Relaxed structures from a DFT study of interstitial H near the interface of amorphous SiO2 on amorphous InGaZnO4 (model 2)

They can include metastable forms and reference structures, such as a clean host or a free molecule. Learned potentials proposed many of the starting structures, and made any amorphous part.

A periodic cell (Ga20HIn20O150Si35Zn20, charge -1), relaxed in r2SCAN:
246
Lattice="11 0 0 0 11 0 0 0 26.7144" pbc="T T T"
In 8.508 5.811 0.024
O 3.563 9.019 0.147
Zn 9.05 1.08 0.246
O 7.037 1.417 0.158
O 7.286 3.94 0.526
Zn 10.77 3.382 0.647
O 6.787 6.902 0.73
O 6.812 9.461 0.949
Zn 5.921 0.159 0.989
O 9.789 10.455 0.987
Ga 2.558 10.473 1.07
Zn 2.687 7.523 1.209
O 9.765 7.717 1.241
Zn 2.392 2.502 1.728
O 3.989 6.226 1.704
O 4.241 0.023 1.784
O 1.455 9.124 1.779
O 9.565 2.325 1.858
O 1.641 0.797 2.15
O 1.056 4.025 2.064
O 9.076 5.304 2.14
In 8.546 9.152 2.239
Zn 10.739 6.44 2.289
Zn 10.597 0.648 2.437
In 7.921 3.432 2.554
In 5.772 6.621 2.561
O 1.489 6.784 2.932
O 3.572 3.291 2.963
In 2.854 5.203 3.176
O 6.631 1.983 3.346
O 7.491 7.62 3.463
Ga 4.562 10.238 3.452
O 8.959 10.749 3.533
Ga 1.626 8.545 3.605
O 6.768 5.043 3.657
O 3.527 8.736 3.713
In 0.06 3.545 3.805
O 6.356 10.173 3.779
Ga 8.518 5.962 3.853
Zn 4.851 2.366 4.022
Zn 1.932 0.768 4.229
O 0.193 1.582 4.283
Ga 7.399 0.633 4.375
O 9.165 4.039 4.437
O 4.445 6.231 4.418
O 3.858 0.606 4.482
O 10.075 6.735 4.455
O 0.916 9.963 4.6
Zn 10.092 0.06 5.149
O 1.549 4.599 5.092
Zn 6.881 8.662 5.104
Ga 5.739 5.124 5.323
Ga 3.722 7.688 5.444
O 1.797 7.743 5.546
O 8.621 1.303 5.639
O 4.583 3.616 5.604
O 5.024 8.992 5.971
Ga 2.78 3.586 6.134
In 0.262 6.291 6.11
O 6.652 6.714 6.132
O 8.293 9.549 6.112
O 6.15 0.96 6.255
O 2.403 1.766 6.331
In 9.024 3.207 6.415
O 7.044 4.207 6.417
Ga 1.095 9.437 6.445
In 4.282 0.068 6.508
O 10.992 10.932 6.924
O 3.973 6.658 7.039
O 9.556 5.275 7.152
Zn 7.819 0.354 7.267
Zn 6.127 2.678 7.259
Ga 7.737 5.772 7.324
O 2.682 9.865 7.265
Ga 0.894 1.445 7.411
O 10.882 2.976 7.419
O 10.869 8.295 7.449
Zn 5.566 7.734 7.484
Ga 9.053 8.818 7.576
O 2.811 4.088 7.897
O 8.033 2.242 8.133
O 1.066 6.072 8.188
Ga 2.966 5.922 8.357
O 8.208 7.383 8.36
O 4.408 0.6 8.599
Zn 10.965 4.49 8.639
O 8.362 10.106 8.785
Zn 3.321 2.467 8.855
O 5.399 3.051 9.007
O 1.644 1.401 9.102
O 7.176 5.235 9.075
O 5.411 8.709 9.061
Ga 0.65 7.794 9.221
In 3.537 9.694 9.169
O 2.56 7.739 9.56
Ga 8.584 2.684 9.808
O 4.14 5.731 9.825
Ga 8.703 6.16 9.816
Ga 5.638 4.635 9.918
O 0.471 9.549 10.043
Zn 9.82 10.569 10.011
O 9.941 1.497 10.192
O 9.479 4.367 10.154
O 10.327 7.039 10.246
In 7.037 8.95 10.283
In 5.27 1.335 10.42
Ga 0.677 1.988 10.523
O 3.671 2.619 10.841
O 1.035 3.799 10.855
O 7.34 2.15 11.108
Ga 3.675 7.076 11.13
O 3.481 10.569 11.061
O 7.872 7.122 11.175
O 6.085 10.616 11.312
O 8.72 9.739 11.526
Ga 2.741 3.905 11.656
In 1.554 10.108 11.728
O 5.895 4.735 11.752
Zn 10.573 4.677 11.906
O 5.279 7.854 11.874
O 0.902 1.095 12.104
O 2.965 5.678 12.242
In 9.655 7.946 12.236
O 2.686 8.258 12.291
In 7.621 0.396 12.44
Zn 6.922 3.39 12.674
In 6.679 6.415 12.762
In 4.383 9.637 12.761
O 10.761 6.297 12.866
Zn 1.453 7.032 13.175
O 0.283 9.074 13.291
O 2.622 3.4 13.431
O 6.164 1.846 13.492
O 8.084 4.741 13.525
O 10.348 3.469 13.618
O 8.153 7.595 13.822
O 2.431 10.495 13.797
O 8.972 0.735 13.854
In 0.964 2.104 13.888
O 5.588 10.484 14.192
In 3.468 5.076 14.262
O 5.284 6.214 14.41
Si 1.123 9.859 14.473
Si 9.178 4.109 14.577
Si 5.602 0.998 14.764
O 0.161 0.075 14.999
O 2.165 6.494 15.088
Si 9.518 10.997 15.149
O 4.153 1.536 15.274
Si 8.153 8.121 15.349
O 8.957 9.508 15.342
O 8.294 3.045 15.432
O 4.016 8.243 15.573
O 1.639 2.484 15.737
Si 5.291 7.247 15.694
O 1.418 8.909 15.739
O 9.851 5.03 15.754
O 6.585 8.171 15.785
O 6.602 1.153 16.047
Si 2.517 7.773 16.041
Si 3.16 2.434 16.16
O 3.881 4.004 16.157
O 9.191 0.809 16.498
Si 7.981 1.875 16.497
O 8.834 7.238 16.497
O 5.083 6.248 16.953
Si 9.393 5.851 17.082
Si 4.639 4.772 17.437
O 2.574 7.558 17.624
O 3.157 2.025 17.709
O 5.91 3.924 17.87
O 8.244 5.073 17.916
O 7.956 2.438 18.006
O 10.555 6.22 18.144
O 0.753 0.851 18.425
Si 7.392 3.849 18.534
O 3.606 4.869 18.646
Si 2.015 1.835 18.836
Si 2.59 7.963 19.194
O 9.856 9.86 19.244
O 1.385 3.232 19.337
O 3.01 9.498 19.458
Si 10.857 0.117 19.579
Si 10.849 6.614 19.703
O 1.133 7.588 19.753
O 2.896 1.121 19.997
O 3.659 7.078 20.003
O 7.358 3.873 20.139
Si 3.78 5.482 20.151
O 9.952 1.211 20.378
O 9.683 7.506 20.401
O 0.105 5.226 20.501
Si 2.562 10.637 20.539
Si 9.282 9.066 20.591
O 0.966 10.528 20.616
Si 1.222 4.067 20.724
O 5.242 5.224 20.699
O 7.691 9.127 20.933
O 2.633 4.811 21.049
Si 6.476 4.455 21.382
Si 9.391 0.666 21.815
O 9.818 10.048 21.823
O 7.763 0.603 21.865
O 0.918 3.002 21.882
O 3.19 10.497 21.99
Si 7.244 10.075 22.209
O 5.85 3.246 22.251
O 7.295 5.497 22.251
O 5.653 9.909 22.291
O 9.994 1.586 22.98
Si 4.407 10.615 23.026
Si 0.36 2.436 23.294
O 8.672 7.484 23.277
O 4.88 1.104 23.412
O 9.587 5.013 23.365
Si 8.245 5.917 23.508
Si 5.325 2.632 23.633
O 7.853 9.819 23.697
O 1.351 1.348 24.037
O 3.981 3.365 24.219
O 1.137 5.871 24.226
Si 8.863 8.699 24.336
O 0.277 3.587 24.371
O 3.905 9.891 24.367
Si 10.665 5.157 24.616
O 6.497 2.805 24.751
O 3.319 7.307 24.806
O 10.311 9.228 24.762
O 7.516 5.685 24.911
H 10.086 6.565 25.038
Si 2.152 6.316 25.367
Si 4.046 8.64 25.371
O 5.633 8.353 25.455
Si 1.236 1.256 25.655
Si 3.51 3.502 25.759
O 8.191 8.28 25.782
O 2.871 4.956 26.008
O 10.244 4.766 26.234
O 1.616 10.783 26.202
O 10.817 1.717 26.268
O 2.403 2.356 26.288
Si 6.425 2.885 26.375
O 1.364 7.121 26.545
Si 6.782 8.259 26.55
O 4.813 3.106 26.69
In 0 8.933 26.683

A periodic cell (Ga20HIn20O150Si35Zn20, net moment 1 μB), relaxed in r2SCAN:
246
Lattice="11 0 0 0 11 0 0 0 26.7144" pbc="T T T"
In 8.42 5.777 0.112
O 3.526 9.028 0.143
In 10.984 9.025 0.081
O 6.997 1.455 0.2
Zn 9.031 1.163 0.262
O 7.27 3.943 0.549
Zn 10.746 3.509 0.633
Zn 5.761 0.097 0.686
O 6.713 6.884 0.753
O 6.766 9.467 0.887
O 9.739 10.54 1
Ga 2.539 10.506 1.121
Zn 2.659 7.542 1.242
O 9.714 7.813 1.31
Zn 2.371 2.533 1.744
O 3.962 6.231 1.696
O 4.233 0.033 1.781
O 9.556 2.405 1.807
O 1.445 9.158 1.819
O 1.041 4.057 2.029
O 9.094 5.323 2.113
O 1.628 0.836 2.17
In 8.453 9.252 2.271
Zn 10.697 6.589 2.392
Zn 10.57 0.716 2.469
In 7.907 3.432 2.606
In 5.722 6.654 2.606
O 3.55 3.317 2.976
O 1.493 6.827 2.951
In 2.843 5.232 3.197
O 6.629 2.027 3.428
Ga 4.607 10.261 3.446
O 7.471 7.639 3.46
Ga 1.656 8.584 3.65
O 8.959 10.82 3.551
O 6.762 5.067 3.654
O 3.563 8.755 3.706
In 0.07 3.6 3.805
O 6.399 10.177 3.776
Ga 8.494 5.984 3.852
Zn 4.833 2.392 4.033
Zn 1.937 0.821 4.278
O 0.18 1.631 4.268
Ga 7.38 0.667 4.448
O 9.16 4.068 4.42
O 4.446 6.247 4.424
O 10.068 6.741 4.445
O 3.885 0.614 4.482
O 0.939 10.007 4.626
O 1.552 4.634 5.086
Zn 6.901 8.673 5.13
Zn 10.101 0.081 5.166
Ga 5.741 5.133 5.341
Ga 3.738 7.709 5.462
O 1.812 7.77 5.548
O 4.577 3.639 5.609
O 8.653 1.332 5.672
O 5.048 9.001 5.978
Ga 2.776 3.609 6.14
In 0.259 6.326 6.129
O 6.665 6.722 6.131
O 8.331 9.56 6.106
O 6.193 0.952 6.247
O 2.381 1.787 6.284
In 9.049 3.238 6.424
O 7.054 4.215 6.417
In 4.319 0.064 6.51
Ga 1.106 9.47 6.47
O 0.002 10.957 6.942
O 3.993 6.66 7.036
O 9.567 5.299 7.136
Zn 7.875 0.379 7.304
Zn 6.164 2.677 7.271
Ga 7.749 5.783 7.331
O 2.708 9.874 7.264
Ga 0.906 1.473 7.417
O 10.906 3.01 7.422
O 10.885 8.306 7.446
Zn 5.584 7.735 7.5
Ga 9.065 8.827 7.585
O 2.813 4.101 7.903
O 8.056 2.265 8.143
O 1.081 6.086 8.187
Ga 2.984 5.939 8.366
O 8.217 7.392 8.365
O 4.436 0.608 8.588
Zn 0.015 4.495 8.675
O 8.386 10.114 8.793
Zn 3.354 2.489 8.865
O 5.415 3.054 9.006
O 1.68 1.419 9.092
O 7.202 5.235 9.077
O 5.431 8.721 9.065
Ga 0.675 7.804 9.229
In 3.556 9.704 9.174
O 2.587 7.738 9.551
Ga 8.614 2.691 9.82
O 4.173 5.738 9.818
Ga 8.727 6.163 9.822
Ga 5.664 4.634 9.924
O 0.512 9.562 10.035
Zn 9.848 10.565 10.024
O 9.973 1.498 10.179
O 9.506 4.374 10.158
O 10.344 7.055 10.243
In 7.053 8.94 10.3
In 5.291 1.33 10.426
Ga 0.708 1.983 10.521
O 3.699 2.623 10.848
O 1.058 3.801 10.84
O 7.366 2.146 11.108
Ga 3.71 7.073 11.131
O 3.507 10.581 11.061
O 7.896 7.114 11.186
O 6.112 10.614 11.316
O 8.748 9.73 11.529
Ga 2.758 3.904 11.659
In 1.583 10.103 11.738
O 5.917 4.731 11.757
Zn 10.596 4.666 11.915
O 5.314 7.852 11.872
O 0.927 1.09 12.101
O 2.996 5.675 12.24
In 9.676 7.938 12.252
O 2.72 8.256 12.281
In 7.654 0.392 12.442
Zn 6.937 3.381 12.677
In 6.703 6.405 12.775
In 4.416 9.636 12.757
O 10.792 6.29 12.861
Zn 1.482 7.03 13.169
O 0.318 9.057 13.3
O 2.623 3.401 13.432
O 6.206 1.824 13.491
O 8.097 4.728 13.535
O 10.36 3.457 13.613
O 8.181 7.574 13.838
O 2.461 10.482 13.8
O 9.008 0.719 13.857
In 0.973 2.093 13.889
O 5.625 10.46 14.196
In 3.49 5.067 14.262
O 5.302 6.207 14.419
Si 1.156 9.845 14.484
Si 9.193 4.09 14.579
Si 5.636 0.977 14.762
O 0.19 0.06 15.006
O 2.19 6.488 15.08
O 4.179 1.522 15.237
Si 9.548 10.978 15.153
O 8.986 9.49 15.348
O 8.316 3.023 15.437
Si 8.186 8.101 15.366
O 4.045 8.224 15.621
O 1.659 2.463 15.736
Si 5.319 7.225 15.716
O 9.87 5.007 15.757
O 6.621 8.138 15.812
O 1.453 8.901 15.755
O 6.621 1.138 16.055
Si 3.186 2.402 16.137
Si 2.538 7.752 16.052
O 3.903 3.974 16.157
O 9.214 0.786 16.504
Si 8.006 1.853 16.5
O 8.887 7.228 16.515
O 5.113 6.211 16.965
Si 9.414 5.824 17.085
Si 4.668 4.733 17.433
O 2.561 7.495 17.633
O 3.19 1.943 17.674
O 5.933 3.878 17.874
O 8.25 5.061 17.914
O 7.993 2.416 18.013
O 10.575 6.15 18.166
O 0.767 0.768 18.406
Si 7.417 3.825 18.529
O 3.645 4.817 18.653
Si 2.037 1.758 18.785
Si 2.59 7.898 19.2
O 1.412 3.169 19.265
O 9.883 9.759 19.257
O 3.007 9.436 19.457
Si 10.871 0.038 19.56
Si 10.87 6.527 19.722
O 1.145 7.511 19.786
O 2.909 1.064 19.967
O 3.664 7.025 20.016
O 7.385 3.859 20.14
Si 3.808 5.432 20.153
O 9.944 1.121 20.354
O 9.702 7.409 20.44
O 0.137 5.127 20.515
Si 2.573 10.588 20.523
Si 9.307 8.974 20.605
O 0.976 10.491 20.626
Si 1.272 3.971 20.666
O 5.267 5.214 20.734
O 2.666 4.721 21.037
O 7.715 9.037 20.964
Si 6.503 4.427 21.381
Si 9.414 0.575 21.797
O 1.005 2.844 21.794
O 9.839 9.962 21.838
O 7.792 0.526 21.897
O 3.205 10.468 21.977
Si 7.259 10.001 22.22
O 5.882 3.22 22.259
O 7.34 5.454 22.272
O 5.666 9.871 22.306
O 10.058 1.498 22.95
Si 4.415 10.595 23.012
Si 0.48 2.248 23.194
O 4.881 1.088 23.401
O 9.615 4.957 23.415
O 8.82 7.382 23.378
Si 8.261 5.858 23.537
Si 5.319 2.619 23.63
O 7.849 9.713 23.712
O 1.401 1.205 24.045
O 3.966 3.357 24.195
O 0.486 3.469 24.237
O 0.928 5.999 24.285
Si 8.875 8.647 24.391
O 3.903 9.885 24.365
Si 10.777 4.876 24.51
O 6.47 2.801 24.77
O 3.203 7.334 24.794
O 10.312 9.153 24.849
O 7.563 5.62 24.945
Si 2.043 6.366 25.397
O 5.58 8.275 25.446
Si 4 8.627 25.372
Si 1.222 1.262 25.673
Si 3.474 3.525 25.728
O 8.16 8.166 25.796
H 4.898 0.252 25.905
O 2.748 4.954 25.917
O 10.241 4.894 26.061
O 10.805 1.829 26.214
O 2.404 2.353 26.265
O 1.546 10.799 26.274
Si 6.383 2.912 26.392
Si 6.734 8.219 26.548
O 1.297 7.144 26.601
O 4.779 3.205 26.681

A periodic cell (Ga20HIn20O150Si35Zn20, charge +1), relaxed in r2SCAN:
246
Lattice="11 0 0 0 11 0 0 0 26.7144" pbc="T T T"
In 8.38 5.735 0.075
In 10.988 9.048 0.096
O 6.989 1.44 0.223
O 3.533 9.024 0.156
Zn 9.011 1.189 0.267
Zn 5.697 0.047 0.538
Zn 10.75 3.525 0.621
O 7.261 3.917 0.552
O 6.715 6.878 0.762
O 6.766 9.473 0.894
O 9.746 10.589 1.045
Ga 2.558 10.523 1.123
Zn 2.649 7.558 1.248
O 9.739 7.893 1.373
Zn 2.38 2.549 1.718
O 3.956 6.248 1.694
O 4.242 0.041 1.792
O 9.561 2.427 1.813
O 1.466 9.18 1.832
O 1.048 4.064 2.024
O 9.092 5.347 2.091
O 1.647 0.852 2.203
In 8.43 9.279 2.294
Zn 10.697 6.601 2.384
Zn 10.583 0.744 2.476
In 7.905 3.44 2.608
In 5.722 6.661 2.606
O 1.506 6.848 2.927
O 3.538 3.315 2.987
In 2.841 5.238 3.191
Ga 4.635 10.264 3.441
O 6.644 2.05 3.475
O 7.472 7.647 3.467
O 6.768 5.075 3.646
O 8.973 10.856 3.572
Ga 1.664 8.598 3.657
O 3.574 8.768 3.721
In 0.071 3.612 3.794
Ga 8.501 5.995 3.835
O 6.428 10.178 3.791
Zn 4.833 2.396 4.029
O 0.161 1.626 4.24
Zn 1.954 0.845 4.311
O 9.163 4.066 4.412
O 4.448 6.244 4.418
O 10.085 6.729 4.434
O 3.916 0.607 4.501
Ga 7.373 0.682 4.485
O 0.926 10.019 4.636
O 1.553 4.646 5.072
Zn 6.924 8.662 5.147
Zn 10.105 0.038 5.176
Ga 5.75 5.133 5.333
Ga 3.747 7.71 5.457
O 1.816 7.777 5.537
O 4.588 3.636 5.617
O 8.694 1.316 5.707
O 5.072 8.994 5.98
Ga 2.779 3.624 6.125
In 0.259 6.327 6.138
O 6.665 6.721 6.128
O 8.386 9.552 6.084
O 6.242 0.945 6.248
O 2.344 1.809 6.231
In 9.062 3.264 6.428
O 7.065 4.215 6.405
In 4.369 0.029 6.513
Ga 1.121 9.466 6.478
O 0.011 10.967 6.933
O 3.993 6.66 7.027
O 9.568 5.311 7.126
Zn 7.913 0.391 7.343
Zn 6.166 2.689 7.262
Ga 7.754 5.79 7.327
O 2.725 9.88 7.257
Ga 0.907 1.491 7.408
O 10.903 3.022 7.438
O 10.899 8.31 7.447
Zn 5.585 7.72 7.511
Ga 9.076 8.822 7.593
O 2.816 4.098 7.893
O 8.038 2.282 8.143
O 1.087 6.082 8.184
Ga 2.988 5.944 8.363
O 8.212 7.395 8.362
O 4.45 0.619 8.573
Zn 0.061 4.482 8.727
O 8.394 10.114 8.787
Zn 3.377 2.492 8.851
O 5.412 3.06 8.995
O 5.434 8.743 9.05
O 1.705 1.429 9.068
O 7.206 5.23 9.065
Ga 0.682 7.807 9.236
In 3.553 9.71 9.178
O 2.593 7.739 9.541
Ga 8.616 2.687 9.832
O 4.182 5.742 9.807
Ga 8.731 6.157 9.821
Ga 5.672 4.642 9.924
O 0.519 9.571 10.025
O 9.989 1.494 10.128
Zn 9.839 10.557 10.05
O 9.503 4.369 10.163
O 10.342 7.059 10.231
In 7.034 8.917 10.323
In 5.293 1.321 10.439
Ga 0.718 1.977 10.501
O 3.708 2.637 10.824
O 1.057 3.808 10.791
O 7.364 2.128 11.103
Ga 3.719 7.072 11.13
O 3.509 10.595 11.057
O 7.897 7.098 11.185
O 6.104 10.604 11.313
O 8.735 9.719 11.529
Ga 2.752 3.916 11.639
O 5.926 4.723 11.749
In 1.583 10.104 11.737
Zn 10.59 4.648 11.924
O 5.327 7.856 11.857
O 0.928 1.095 12.082
O 3.002 5.676 12.231
In 9.675 7.931 12.258
O 2.729 8.259 12.27
In 7.621 0.366 12.476
Zn 6.949 3.374 12.677
O 10.808 6.287 12.835
In 6.708 6.393 12.783
In 4.409 9.631 12.765
Zn 1.492 7.032 13.173
O 0.323 9.052 13.288
O 2.613 3.394 13.4
O 6.187 1.831 13.484
O 8.106 4.723 13.523
O 10.364 3.455 13.606
O 9.016 0.716 13.842
O 8.188 7.562 13.834
O 2.459 10.481 13.79
In 0.97 2.082 13.884
O 5.646 10.468 14.175
In 3.483 5.047 14.264
O 5.294 6.198 14.405
Si 1.155 9.84 14.479
Si 9.196 4.087 14.579
Si 5.63 0.981 14.762
O 0.191 0.058 14.994
O 2.189 6.482 15.066
Si 9.546 10.975 15.145
O 4.168 1.506 15.237
O 8.984 9.486 15.328
O 8.319 3.015 15.425
Si 8.186 8.095 15.363
O 4.043 8.217 15.604
O 1.66 2.473 15.72
Si 5.315 7.216 15.706
O 1.452 8.893 15.743
O 9.867 5.009 15.753
O 6.617 8.13 15.793
O 6.62 1.142 16.047
Si 2.538 7.744 16.046
Si 3.18 2.393 16.142
O 3.902 3.961 16.152
O 9.211 0.78 16.495
Si 8.007 1.851 16.498
O 8.886 7.228 16.513
O 5.107 6.202 16.952
Si 9.41 5.822 17.087
Si 4.666 4.725 17.431
O 2.56 7.485 17.623
O 3.171 1.932 17.674
O 5.931 3.87 17.868
O 8.242 5.057 17.906
O 7.996 2.414 18.008
O 10.567 6.146 18.17
O 0.749 0.767 18.411
Si 7.413 3.82 18.527
O 3.641 4.811 18.648
Si 2.022 1.752 18.792
Si 2.587 7.892 19.192
O 1.403 3.166 19.27
O 9.863 9.759 19.269
O 2.998 9.432 19.442
Si 10.858 0.034 19.568
Si 10.865 6.525 19.726
O 1.142 7.506 19.779
O 2.896 1.057 19.971
O 3.663 7.022 20.006
O 7.38 3.85 20.138
Si 3.804 5.429 20.148
O 9.938 1.117 20.372
O 0.131 5.126 20.522
O 9.701 7.406 20.451
Si 2.562 10.576 20.515
Si 9.301 8.969 20.618
O 0.966 10.476 20.624
Si 1.267 3.971 20.668
O 5.263 5.208 20.729
O 2.663 4.721 21.035
O 7.71 9.027 20.987
Si 6.503 4.429 21.376
Si 9.412 0.569 21.814
O 1.005 2.848 21.805
O 7.789 0.519 21.927
O 9.834 9.955 21.856
O 3.196 10.444 21.968
O 7.349 5.471 22.246
Si 7.254 9.993 22.239
O 5.89 3.235 22.277
O 5.662 9.866 22.324
O 10.06 1.494 22.966
Si 4.4 10.59 23.005
Si 0.478 2.249 23.199
O 4.848 1.093 23.38
O 9.608 4.945 23.415
O 8.846 7.374 23.402
Si 8.258 5.855 23.521
Si 5.305 2.613 23.627
O 7.836 9.695 23.736
O 1.4 1.207 24.059
O 3.959 3.361 24.205
O 0.485 3.468 24.251
O 0.92 6.006 24.295
Si 8.876 8.644 24.407
O 3.881 9.874 24.357
Si 10.772 4.877 24.505
O 6.45 2.767 24.781
O 3.206 7.328 24.816
O 7.531 5.606 24.917
O 10.298 9.185 24.879
Si 2.035 6.369 25.407
Si 4.006 8.628 25.372
O 5.586 8.283 25.459
Si 1.214 1.268 25.68
Si 3.468 3.53 25.733
O 8.173 8.141 25.818
O 2.732 4.954 25.934
H 4.762 0.214 25.965
O 10.228 4.902 26.058
O 10.797 1.832 26.231
O 2.394 2.359 26.284
O 1.535 10.808 26.301
Si 6.361 2.887 26.397
O 1.29 7.156 26.611
Si 6.742 8.216 26.558
O 4.766 3.214 26.697

A periodic cell (Ga20HIn20O150Si35Zn20, charge -1), relaxed in r2SCAN:
246
Lattice="11 0 0 0 11 0 0 0 26.7144" pbc="T T T"
O 4.792 3.266 0.023
In 8.391 5.813 0.106
O 3.494 9.007 0.102
In 10.992 9.061 0.098
Zn 5.614 0.084 0.322
Zn 9.014 1.215 0.313
O 7.069 1.529 0.377
Zn 10.78 3.551 0.62
O 7.252 4.014 0.563
O 6.685 6.927 0.745
O 6.727 9.526 0.85
O 9.743 10.581 1.005
Ga 2.592 10.511 1.108
Zn 2.653 7.546 1.221
O 9.696 7.872 1.32
Zn 2.414 2.523 1.746
O 3.939 6.232 1.709
O 4.253 0.006 1.782
O 1.473 9.169 1.821
O 9.642 2.483 1.897
O 1.089 4.075 2.015
O 9.097 5.366 2.113
O 1.636 0.839 2.176
In 8.39 9.317 2.237
Zn 10.672 6.659 2.411
Zn 10.604 0.708 2.465
In 7.896 3.45 2.578
In 5.705 6.667 2.6
O 3.533 3.31 3.036
O 1.472 6.842 2.974
In 2.81 5.23 3.192
Ga 4.637 10.28 3.406
O 6.66 2.088 3.513
O 7.449 7.659 3.45
O 8.974 10.84 3.55
Ga 1.687 8.599 3.642
In 0.024 3.565 3.72
O 6.758 5.084 3.65
O 3.59 8.763 3.739
Ga 8.483 6.008 3.845
O 6.419 10.191 3.809
Zn 4.844 2.387 4.05
Zn 1.968 0.824 4.254
O 0.212 1.634 4.307
Ga 7.408 0.679 4.445
O 9.165 4.098 4.427
O 4.439 6.239 4.433
O 3.905 0.61 4.494
O 10.036 6.787 4.47
O 0.959 10.008 4.63
O 1.528 4.624 5.085
Zn 6.906 8.681 5.127
Zn 10.127 0.087 5.158
Ga 5.746 5.133 5.334
Ga 3.75 7.712 5.463
O 4.59 3.638 5.646
O 1.821 7.769 5.565
O 8.673 1.324 5.689
O 5.062 8.995 6.011
Ga 2.771 3.61 6.125
In 0.275 6.309 6.095
O 6.673 6.722 6.138
O 8.331 9.561 6.117
O 6.201 0.952 6.276
O 2.406 1.786 6.314
In 9.058 3.239 6.407
O 7.067 4.22 6.418
In 4.33 0.053 6.503
Ga 1.117 9.46 6.467
O 3.998 6.663 7.049
O 0.009 10.945 6.951
O 9.58 5.299 7.155
Zn 7.877 0.38 7.303
Zn 6.156 2.688 7.254
Ga 7.758 5.782 7.329
O 2.712 9.876 7.274
Ga 0.912 1.465 7.41
O 10.893 2.989 7.447
Zn 5.593 7.729 7.508
O 10.892 8.305 7.458
Ga 9.078 8.826 7.58
O 2.804 4.093 7.9
O 8.057 2.271 8.145
O 1.087 6.088 8.189
Ga 2.986 5.923 8.359
O 8.225 7.396 8.374
O 4.441 0.599 8.596
Zn 0.001 4.506 8.644
Zn 3.353 2.473 8.845
O 8.394 10.112 8.799
O 5.419 3.054 9.004
O 1.676 1.406 9.097
O 7.201 5.243 9.082
O 5.431 8.697 9.091
Ga 0.678 7.797 9.223
In 3.562 9.698 9.172
O 2.59 7.74 9.567
Ga 8.618 2.695 9.813
O 4.164 5.724 9.824
Ga 8.731 6.165 9.822
Ga 5.664 4.633 9.919
O 0.513 9.553 10.046
Zn 9.862 10.567 10.012
O 9.965 1.497 10.208
O 9.506 4.377 10.165
O 10.352 7.049 10.253
In 7.076 8.947 10.283
In 5.299 1.329 10.414
Ga 0.707 1.981 10.518
O 3.699 2.611 10.84
O 1.059 3.791 10.862
O 7.369 2.151 11.109
Ga 3.706 7.073 11.126
O 3.512 10.571 11.067
O 7.9 7.117 11.19
O 6.123 10.613 11.316
O 8.76 9.731 11.529
Ga 2.768 3.898 11.649
In 1.587 10.097 11.74
O 5.914 4.729 11.758
Zn 10.595 4.667 11.91
O 5.306 7.839 11.889
O 0.927 1.082 12.1
O 2.99 5.672 12.236
In 9.681 7.936 12.249
O 2.717 8.252 12.293
In 7.676 0.4 12.422
Zn 6.931 3.377 12.676
In 6.704 6.405 12.773
In 4.424 9.63 12.751
O 10.784 6.283 12.873
Zn 1.48 7.019 13.158
O 0.312 9.055 13.305
O 2.644 3.391 13.426
O 6.216 1.813 13.494
O 10.354 3.447 13.616
O 8.087 4.718 13.552
O 8.182 7.569 13.843
O 2.454 10.483 13.808
O 8.998 0.695 13.875
In 0.98 2.093 13.875
In 3.501 5.065 14.248
O 5.606 10.452 14.21
O 5.31 6.199 14.428
Si 1.153 9.839 14.488
Si 9.189 4.076 14.586
Si 5.633 0.971 14.761
O 0.188 0.05 15.023
O 2.187 6.473 15.065
O 4.179 1.53 15.231
Si 9.547 10.96 15.168
O 8.319 3.007 15.449
Si 8.183 8.086 15.373
O 9.001 9.466 15.373
O 4.04 8.208 15.629
O 1.655 2.478 15.721
Si 5.32 7.218 15.723
O 9.868 4.99 15.768
O 6.615 8.141 15.813
O 1.452 8.887 15.754
Si 2.531 7.731 16.044
O 6.612 1.13 16.061
Si 3.182 2.414 16.123
O 3.907 3.98 16.152
O 9.202 0.765 16.518
Si 7.998 1.837 16.51
O 8.857 7.197 16.525
O 5.124 6.207 16.976
Si 9.41 5.803 17.098
Si 4.673 4.727 17.436
O 2.545 7.442 17.619
O 3.174 1.957 17.658
O 5.939 3.872 17.872
O 8.265 5.031 17.944
O 7.982 2.394 18.026
O 10.579 6.146 18.163
O 0.746 0.777 18.377
Si 7.412 3.803 18.552
O 3.65 4.798 18.657
Si 2.018 1.761 18.765
Si 2.596 7.87 19.179
O 9.866 9.759 19.238
O 1.397 3.165 19.268
O 3.005 9.416 19.387
Si 10.863 0.032 19.536
Si 10.872 6.516 19.723
O 1.161 7.482 19.789
O 2.899 1.05 19.923
O 3.683 7.012 19.996
O 7.364 3.83 20.16
Si 3.807 5.417 20.158
O 9.956 1.119 20.346
O 9.711 7.41 20.431
O 0.117 5.112 20.515
Si 2.579 10.566 20.464
Si 9.31 8.973 20.598
O 0.982 10.459 20.57
Si 1.258 3.961 20.674
O 5.25 5.172 20.759
O 2.645 4.728 21.031
O 7.723 9.029 20.964
Si 6.502 4.413 21.417
Si 9.42 0.569 21.788
O 1.007 2.837 21.806
O 9.858 9.961 21.819
O 7.798 0.517 21.872
O 3.232 10.435 21.894
O 7.348 5.486 22.244
Si 7.262 9.996 22.221
O 5.925 3.231 22.341
O 5.677 9.837 22.307
O 10.061 1.487 22.942
Si 4.402 10.562 22.981
Si 0.475 2.245 23.211
O 4.861 1.073 23.293
O 9.609 4.977 23.398
O 8.821 7.401 23.375
Si 8.256 5.878 23.527
Si 5.33 2.562 23.68
O 7.876 9.736 23.705
O 1.394 1.215 24.073
O 3.979 3.31 24.238
O 0.451 3.471 24.24
O 3.807 9.788 24.246
O 0.926 5.991 24.283
Si 8.877 8.657 24.402
Si 10.759 4.888 24.507
O 6.467 2.719 24.836
O 3.215 7.281 24.804
O 7.552 5.63 24.926
O 10.315 9.151 24.863
Si 3.982 8.62 25.333
Si 2.039 6.346 25.408
O 5.572 8.301 25.41
Si 1.222 1.272 25.707
H 4.823 0.501 25.787
Si 3.495 3.512 25.768
O 8.142 8.175 25.793
O 2.728 4.928 25.925
O 10.213 4.913 26.053
O 10.807 1.854 26.245
O 2.405 2.354 26.303
O 1.525 10.804 26.299
Si 6.392 2.891 26.463
Si 6.706 8.264 26.536
O 1.279 7.128 26.603
